Relaxed surfaces of Zn2V2O7 (C2/m)

Miller indices refer to the conventional cell with roughly a = 6.5 Å, b = 8.5 Å, c = 5.0 Å, beta = 104.8°. A slab's termination, or an adsorbate's site, needn't be the most stable one. Unless it was free, the lattice is the bulk crystal's, which may come from another functional.

A (110) slab (21 O, 6 V and 6 Zn atoms), relaxed in r2SCAN:
33
Lattice="4.9795 0 0 0.8722 5.2763 0 0 0 28.9771" pbc="T T F"
O 2.272 1.767 7.261
O 4.963 4.725 7.416
Zn 0.883 3.039 7.92
V 3.354 0.805 8.144
O 4.535 1.827 8.891
O 2.382 0.15 9.448
O 1.535 3.335 9.762
V 2.47 4.439 10.648
Zn 5.054 2.15 10.904
O 0.665 0.325 11.466
O 3.817 3.686 11.46
O 1.292 3.113 12.347
O 3.427 1.176 12.483
Zn 4.995 4.625 12.897
V 2.53 2.345 13.294
O 3.497 3.421 14.173
O 1.618 1.467 14.489
O 5.59 4.789 14.804
V 0.705 0.589 15.683
Zn 4.092 3.585 16.08
O 4.787 1.758 16.494
O 2.815 5.097 16.63
O 2.57 2.609 17.511
O 5.27 4.524 17.517
Zn 3.16 0.784 18.073
V 1.638 3.771 18.329
O 2.572 4.875 19.215
O 0.853 2.784 19.529
O 3.679 1.106 20.087
V 4.86 2.129 20.833
Zn 3.225 5.171 21.057
O 4.124 3.485 21.561
O 0.963 1.167 21.716

A (021) slab (28 O, 8 V and 8 Zn atoms), relaxed in r2SCAN with the first 20 atoms held:
44
Lattice="6.576 0 0 1.967 6.3906 0 0 0 28.0284" pbc="T T F"
O 3.434 0.998 11.722
Zn 5.255 5.358 12.021
V 1.019 1.444 12.114
O 4.069 3.783 12.292
O 5.915 1.803 12.43
O 3.153 6.214 12.567
V 4.236 2.163 12.745
Zn 1.967 4.64 12.838
O 1.821 2.609 13.138
O 6.441 5.292 13.617
O 4.069 1.922 14.411
O 2.113 4.605 14.891
Zn 1.967 2.574 15.19
V 6.274 5.051 15.283
O 0.781 1 15.461
O 4.594 5.41 15.599
O 6.441 3.43 15.736
V 2.915 5.769 15.914
Zn 5.255 1.856 16.007
O 7.076 6.216 16.307
O 4.245 4.646 7.401
O 6.377 3.66 8.85
V 4.363 4.151 8.888
O 7.592 6.291 8.964
O 4.28 2.311 9.12
Zn 6.132 1.725 9.226
O 2.542 4.096 9.397
V 7.573 4.734 9.597
Zn 3.063 1.032 9.732
O 4.81 5.508 9.94
O 1.171 1.608 10.398
O 7.289 4.781 11.294
O 3.221 2.433 16.734
O 2.763 5.606 17.63
O 5.699 1.705 18.088
Zn 7.447 6.182 18.297
V 2.937 2.48 18.432
O 1.392 3.118 18.632
Zn 4.378 5.489 18.802
O 6.23 4.903 18.909
O 2.918 0.923 19.064
V 6.147 3.063 19.14
O 4.133 3.554 19.178
O 6.265 2.568 20.628

A (010) slab (42 O, 12 V and 12 Zn atoms), relaxed in r2SCAN:
66
Lattice="7.118 0 0 -2.5917 8.8711 0 0 0 26.1255" pbc="T T F"
O 1.788 6.153 7.333
O 4.991 7.152 7.333
O -0.557 2.006 7.381
O 2.81 2.428 7.381
Zn 6.975 0.134 7.588
Zn 2.395 4.3 7.588
O -1.013 4.724 8.094
O 0.674 8.58 8.094
V 5.05 6.026 8.588
V 1.729 7.278 8.588
V 2.641 1.299 8.651
V -0.389 3.134 8.651
O 3.588 5.179 8.919
O 3.191 8.125 8.919
O 1.025 0.8 9.07
O 1.228 3.633 9.07
O 3.382 1.773 10.04
O 5.989 2.66 10.04
O 1.275 6.527 10.073
O -1.614 6.777 10.073
Zn 2.235 4.683 10.44
Zn 4.544 8.621 10.44
Zn 4.685 2.217 11.46
Zn -0.17 6.652 11.462
O 5.574 0.196 11.566
O 3.797 4.237 11.566
O 0.761 4.488 11.76
O -1.1 8.816 11.76
O 3.389 6.652 12.788
V 4.285 5.143 12.933
V 2.493 8.161 12.933
O -1.2 5.771 12.997
O 0.861 7.534 12.997
V 2.022 0.707 13.149
O 3.655 1.335 13.085
O 5.716 3.098 13.085
V 0.23 3.726 13.149
O 1.126 2.217 13.294
O 5.616 0.053 14.322
O 3.755 4.38 14.322
O 0.719 4.631 14.516
O -1.058 8.673 14.516
Zn 4.685 2.217 14.62
Zn -0.17 6.652 14.623
Zn -0.028 0.248 15.642
Zn 2.281 4.185 15.642
O 6.13 2.092 16.01
O 3.241 2.342 16.01
O -1.473 6.209 16.042
O 1.134 7.096 16.042
O 3.288 5.236 17.012
O 3.491 8.068 17.012
O 1.325 0.744 17.164
O 0.928 3.689 17.164
V 4.904 5.735 17.431
V 1.875 7.569 17.431
V 2.786 1.59 17.494
V -0.534 2.843 17.494
O 3.842 0.289 17.988
O 5.529 4.145 17.988
Zn 2.12 4.569 18.494
Zn -2.459 8.735 18.494
O -0.475 1.717 18.749
O 2.728 2.716 18.749
O 1.706 6.441 18.701
O 5.073 6.863 18.701

A (13-1) slab (35 O, 10 V and 10 Zn atoms), relaxed in r2SCAN:
55
Lattice="7.118 0 0 -0.1643 7.8776 0 0 0 28.8794" pbc="T T F"
O 1.973 0.948 7.478
V 2.178 0.65 9.016
O 3.837 0.58 9.362
O 3.938 4.456 9.392
O 1.196 6.985 9.468
Zn 2.374 5.491 9.569
O 0.77 4.443 9.961
O 1.254 1.814 10.078
O 5.686 2.719 10.555
V 0.303 3.055 10.752
Zn -0.075 6.549 10.872
Zn 4.721 1.006 10.997
V 4.533 4.229 10.961
O 3.42 5.939 11.331
O 5.892 5.13 11.631
O 6.316 0.239 11.905
O 3.555 3.358 11.973
O 3.215 0.623 12.209
O 0.696 3.147 12.415
O 0.999 6.362 12.532
V 2.681 6.825 12.59
Zn 2.345 2.217 13.064
Zn 6.935 4.876 13.402
V 6.758 0.244 13.62
O 3.312 6.397 14.044
O 1.23 0.717 14.05
O 5.822 1.488 14.44
O 6.144 6.711 14.385
O 5.336 4.143 14.494
O 3.296 2.259 14.829
O 1.05 4.456 14.835
V 4.886 2.732 15.259
Zn 4.545 5.977 15.478
Zn 2.182 0.759 15.815
V 1.681 4.028 16.289
O 3.363 4.492 16.348
O 3.666 7.706 16.464
O 1.311 2.353 16.67
O 0.807 7.495 16.906
O 5.328 2.737 16.974
O 5.588 5.724 17.248
O 0.942 4.914 17.548
Zn 6.923 1.97 17.882
V 6.947 6.625 17.918
Zn 4.437 4.304 18.008
V 4.059 7.798 18.128
O 5.958 0.257 18.324
O 3.272 1.162 18.802
O 3.592 6.41 18.919
Zn 1.988 5.363 19.31
O 3.166 3.869 19.412
O 0.689 2.396 19.517
O 0.424 6.398 19.487
V 2.348 2.326 19.864
O 2.553 2.028 21.401
